Relaxed structures: P2/c YTaO4(11-1) on I4/mmm Ca4Bi2O(001)

2 cells of YTaO4(11-1) on 4 of Ca4Bi2O(001), with [101] along [1-10]; the film is strained by +0.3% and −3.8% in the plane and +1.9% along its normal. The learned potential PET-MAD placed the film on the substrate, for up to three pairs of terminations. DFT then relaxed up to 6 Å on each side of the interface, with the rest of the substrate held and the rest of the film rigid, and the same atoms of each slab alone.

The interface (24 Bi, 48 Ca, 108 O, 24 Ta and 24 Y atoms), relaxed in r2SCAN+rVV10:
228
Lattice="4.7218 4.7218 0 -9.4436 9.4436 0 0 0 56" pbc="T T F"
Ca -0.003 4.722 6.929
Ca 4.719 4.722 6.929
Ca -4.724 9.444 6.929
Ca -0.003 9.444 6.929
Bi 2.355 2.361 7.072
Bi -2.367 7.083 7.072
Bi 2.355 7.083 7.072
Bi -2.367 11.805 7.072
O -0.001 4.72 9.39
O 4.721 4.72 9.39
O -4.723 9.442 9.39
O -0.001 9.442 9.39
Ca -0.001 2.36 9.455
Ca -2.363 4.721 9.454
Ca 2.358 4.721 9.454
Ca -4.722 7.082 9.455
Ca -0.001 7.082 9.455
Ca -7.085 9.443 9.454
Ca -2.363 9.443 9.454
Ca -4.722 11.803 9.455
Bi -2.361 2.361 11.773
Bi 2.361 2.361 11.773
Bi -7.083 7.083 11.773
Bi -2.361 7.083 11.773
Ca 0 0 12.144
Ca -4.722 4.722 12.144
Ca 0 4.722 12.144
Ca -4.722 9.444 12.144
Ca -2.361 2.361 15.002
Ca 2.361 2.361 15.002
Ca -7.083 7.083 15.002
Ca -2.361 7.083 15.002
Bi 0 0 15.374
Bi -4.722 4.722 15.374
Bi 0 4.722 15.374
Bi -4.722 9.444 15.374
O -2.361 2.361 17.69
Ca 0 2.361 17.69
O 2.361 2.361 17.69
Ca -2.361 4.722 17.69
Ca 2.361 4.722 17.69
O -7.083 7.083 17.69
Ca -4.722 7.083 17.69
O -2.361 7.083 17.69
Ca 0 7.083 17.69
Ca -7.083 9.444 17.69
Ca -2.361 9.444 17.69
Ca -4.722 11.805 17.69
Bi 0 0 20.006
Bi -4.722 4.722 20.006
Bi 0 4.722 20.006
Bi -4.722 9.444 20.006
Ca -2.361 2.361 20.377
Ca 2.361 2.361 20.377
Ca -7.083 7.083 20.377
Ca -2.361 7.083 20.377
Ca 0 0 23.235
Ca -4.722 4.722 23.235
Ca 0 4.722 23.235
Ca -4.722 9.444 23.235
Bi -2.361 2.361 23.607
Bi 2.361 2.361 23.607
Bi -7.083 7.083 23.607
Bi -2.361 7.083 23.607
O -4.746 9.437 25.687
Ca -0.001 2.343 25.948
Ca 2.337 4.685 25.914
Ca -2.335 4.772 25.924
Ca -4.708 7.124 25.921
Ca 0.012 7.125 25.895
Ca -7.092 9.405 25.919
Ca -2.375 9.458 25.898
Ca -4.752 11.736 25.895
O -4.675 4.746 25.961
O 0.004 4.743 25.956
O -4.754 14.106 25.968
Bi -2.327 7.207 28.212
Bi -2.369 11.728 28.225
Bi -2.274 2.341 28.275
Bi 2.221 2.275 28.309
Ca -4.826 14.006 28.508
Ca -4.678 4.798 28.561
Ca -0.024 4.962 28.573
Ca -4.854 9.535 28.955
O 0.563 5.876 30.714
O -4.869 13.544 30.781
O -5.85 8.613 30.851
O -4.347 10.81 31.04
O -1.911 3.916 31.056
O -0.132 9.513 31.063
O -2.872 6.601 31.214
Ta 2.311 6.617 31.448
Y -1.969 11.162 31.523
O 2.226 2.653 31.638
O -0.487 1.869 31.705
Y -1.002 7.517 31.703
Y -7.987 10.049 31.764
O -2.723 9.084 31.941
Ta -5.366 12.172 31.94
Y 0.316 3.98 31.958
Ta -3.161 5.02 32.016
Ta -4.589 8.952 32.239
O 2.148 5.165 32.658
O 1.181 7.692 32.676
O -5.014 7.206 32.784
O -3.43 12.612 32.825
O -5.851 10.234 32.938
O -1.183 5.47 32.964
O -5.677 12.624 33.905
O -3.448 5.363 33.961
O 0.453 3.459 34.137
O -1.192 7.903 34.103
O -8.313 10.26 34.06
O -1.989 10.578 34.185
O -4.099 8.975 34.478
O -1.76 1.954 34.805
Ta -1.502 5.891 34.834
Ta -3.805 12.99 34.77
Y 2.212 4.599 34.911
Y -4.916 6.894 34.992
Y 1.102 8.022 35.052
Y -5.994 10.482 35.127
Ta 0.041 1.998 35.232
O -6.719 8.38 35.22
Ta -2.306 9.096 35.196
O 0.312 5.957 35.251
O -1.867 4.418 35.914
O 4.516 4.745 35.946
O -2.672 7.103 35.932
O -4.186 11.513 35.877
O 1.967 2.448 36.093
O -0.394 9.531 36.093
O -0.247 2.426 37.15
O -2.607 9.509 37.15
O 1.974 4.849 37.299
O -5.109 7.21 37.299
O 1.248 7.504 37.345
O -5.835 9.865 37.345
Ta 1.687 2.845 38.024
O -0.95 5.963 38.018
O -8.033 8.323 38.018
Ta -0.674 9.928 38.024
Y -1.73 3.901 38.184
Y -4.09 10.984 38.184
Y 4.277 4.994 38.274
Y -2.806 7.355 38.274
O -3.583 5.292 38.441
Ta 0.863 6.048 38.434
Ta -6.22 8.409 38.434
O -5.944 12.375 38.441
O 1.297 1.393 39.115
O -1.064 8.475 39.115
O 0.578 4.046 39.156
O -1.783 11.129 39.156
O 2.796 6.466 39.309
O -4.287 8.827 39.309
O 0.582 6.444 40.367
O -6.5 8.805 40.367
O -1.919 4.145 40.516
O -4.28 11.228 40.516
O 4.437 4.439 40.562
O -2.645 6.8 40.562
O 2.24 2.898 41.235
O -4.843 5.259 41.235
Ta 2.516 6.863 41.241
Ta -4.567 9.224 41.241
Y -0.901 7.919 41.401
Y -7.983 10.28 41.401
Y 0.384 4.29 41.491
Y -1.977 11.373 41.491
O -0.393 2.227 41.657
Ta -3.03 5.344 41.65
O -2.754 9.31 41.657
Ta -5.391 12.427 41.65
O 2.126 5.411 42.332
O -4.957 7.772 42.332
O -3.315 3.342 42.373
O -5.676 10.425 42.373
O -1.097 5.762 42.526
O -3.458 12.845 42.526
O -3.311 5.741 43.583
O -5.672 12.823 43.583
O -1.09 8.163 43.733
O -8.173 10.524 43.733
O 0.544 3.736 43.778
O -1.816 10.818 43.778
O -1.653 2.221 44.452
Ta -1.367 6.179 44.456
Ta -8.45 8.54 44.456
O -4.014 9.303 44.452
Y 2.29 4.854 44.599
Y -4.793 7.215 44.599
Y -3.525 3.621 44.713
Y -5.886 10.704 44.713
Ta 0.155 2.293 44.888
O 0.433 6.237 44.873
O -6.65 8.598 44.873
Ta -2.206 9.376 44.888
O -0.099 0.297 45.599
O -1.765 4.751 45.587
O -2.459 7.38 45.599
O -4.126 11.833 45.587
O 2.046 2.733 45.789
O -5.036 5.094 45.789
O -0.214 2.689 46.806
O -2.575 9.772 46.806
O 2.194 5.167 46.867
O -4.889 7.528 46.867
O 1.275 7.844 46.893
O -5.808 10.205 46.893
Ta 1.756 3.113 47.771
Y -1.679 4.192 47.845
Ta -5.327 5.474 47.771
Y -4.04 11.275 47.845
Y -0.309 0.559 47.862
O -0.874 6.283 47.911
Ta 1.072 6.298 47.937
Y -2.67 7.641 47.862
O -7.957 8.644 47.911
Ta -6.01 8.659 47.937
O -3.509 5.63 48.309
O -5.87 12.712 48.309
O 0.638 4.38 48.685
O -6.444 6.741 48.685
O 1.306 1.683 48.785
O -1.054 8.765 48.785
O 2.435 6.901 49.047
O -4.648 9.262 49.047

The strained slab of P2/c YTaO4(11-1) alone (96 O, 24 Ta and 24 Y atoms), relaxed in r2SCAN+rVV10:
144
Lattice="4.7218 4.7218 0 -9.4436 9.4436 0 0 0 32" pbc="T T F"
O 0.92 5.995 6.806
O -6.166 8.358 6.808
O -2.666 6.485 7.066
O -5.027 13.568 7.066
O -1.994 3.785 7.155
O -4.355 10.868 7.155
O 2.163 2.535 7.54
O -0.198 9.618 7.539
O -0.474 1.882 7.928
Ta 2.299 6.592 7.901
Ta -4.784 8.953 7.902
O -2.836 8.965 7.928
Y 0.33 3.976 7.997
Y -1.027 7.602 7.967
Y -8.109 9.962 7.966
Y -2.031 11.059 7.997
Ta -3.102 5.051 8.08
Ta -5.462 12.134 8.08
O -4.987 7.41 8.95
O 2.095 5.049 8.95
O -1.14 5.475 9.034
O 1.182 7.722 8.977
O -5.9 10.083 8.979
O -3.501 12.557 9.034
O -3.401 5.435 10.057
O -5.762 12.518 10.058
O -1.248 7.873 10.235
O -8.33 10.234 10.235
O 0.412 3.419 10.25
O -1.948 10.501 10.25
O -1.788 1.938 10.959
Ta -1.512 5.879 10.951
O -4.149 9.02 10.959
Ta -3.873 12.962 10.951
Y 2.166 4.555 11.134
Y -4.917 6.916 11.134
Y 1.074 8.045 11.247
Y -6.008 10.406 11.248
Ta 0.014 1.991 11.388
O 0.299 5.956 11.386
O -6.784 8.317 11.386
Ta -2.347 9.074 11.389
O -1.882 4.426 12.062
O 4.452 4.733 12.098
O -2.631 7.094 12.098
O -4.243 11.508 12.062
O 1.949 2.441 12.26
O -0.412 9.524 12.26
O -0.265 2.42 13.317
O -2.625 9.502 13.317
O 1.956 4.842 13.466
O -5.127 7.203 13.466
O 1.23 7.497 13.512
O -5.853 9.858 13.512
Ta 1.669 2.838 14.191
O -0.968 5.956 14.186
O -8.051 8.317 14.186
Ta -0.692 9.921 14.191
Y -1.748 3.894 14.351
Y 4.259 4.987 14.441
Y -2.824 7.348 14.441
Y -4.108 10.977 14.351
O -3.601 5.285 14.608
Ta 0.845 6.041 14.601
Ta -6.238 8.402 14.601
O -5.962 12.368 14.608
O 1.279 1.386 15.283
O 0.56 4.039 15.324
O -1.082 8.469 15.283
O -1.801 11.122 15.324
O 2.778 6.459 15.477
O -4.305 8.82 15.477
O 0.564 6.438 16.534
O -6.518 8.799 16.534
O -1.937 4.139 16.683
O 4.419 4.433 16.729
O -2.663 6.793 16.729
O -4.298 11.221 16.683
O 2.222 2.891 17.402
O -4.861 5.252 17.402
Ta 2.498 6.856 17.408
Ta -4.585 9.217 17.408
Y -0.919 7.912 17.568
Y -8.001 10.273 17.568
Y 0.366 4.283 17.658
Y -1.995 11.366 17.658
O -0.411 2.221 17.825
Ta -3.048 5.337 17.818
O -2.772 9.303 17.825
Ta -5.409 12.42 17.818
O -3.333 3.336 18.541
O 2.108 5.404 18.499
O -4.975 7.765 18.499
O -5.694 10.418 18.541
O -1.115 5.755 18.694
O -3.476 12.838 18.694
O -3.329 5.734 19.751
O -5.69 12.817 19.751
O 0.526 3.729 19.946
O -1.108 8.157 19.9
O -8.191 10.518 19.9
O -1.834 10.812 19.946
O -1.671 2.214 20.619
Ta -1.385 6.172 20.623
Ta -8.468 8.533 20.623
O -4.032 9.297 20.619
Y 2.272 4.847 20.766
Y -4.811 7.208 20.766
Y -3.543 3.615 20.88
Y -5.904 10.697 20.88
O 0.415 6.23 21.04
O -6.668 8.591 21.04
Ta 0.137 2.286 21.056
Ta -2.224 9.369 21.056
O -0.117 0.29 21.766
O -1.783 4.744 21.754
O -2.477 7.373 21.766
O -4.144 11.827 21.754
O 2.028 2.726 21.957
O -5.054 5.087 21.957
O -0.232 2.683 22.974
O 2.176 5.16 23.035
O -4.907 7.521 23.035
O -2.593 9.765 22.974
O 1.257 7.837 23.061
O -5.826 10.198 23.061
Ta 1.738 3.107 23.938
Ta -5.345 5.468 23.938
Y -0.327 0.552 24.029
Y -1.697 4.185 24.013
Y -2.688 7.635 24.029
Y -4.058 11.268 24.013
O -0.892 6.276 24.078
Ta 1.054 6.291 24.104
O -7.975 8.637 24.078
Ta -6.028 8.652 24.104
O -3.527 5.623 24.477
O -5.888 12.705 24.477
O 0.62 4.373 24.852
O -6.463 6.734 24.852
O 1.288 1.676 24.953
O -1.072 8.759 24.953
O 2.417 6.894 25.215
O -4.666 9.255 25.215
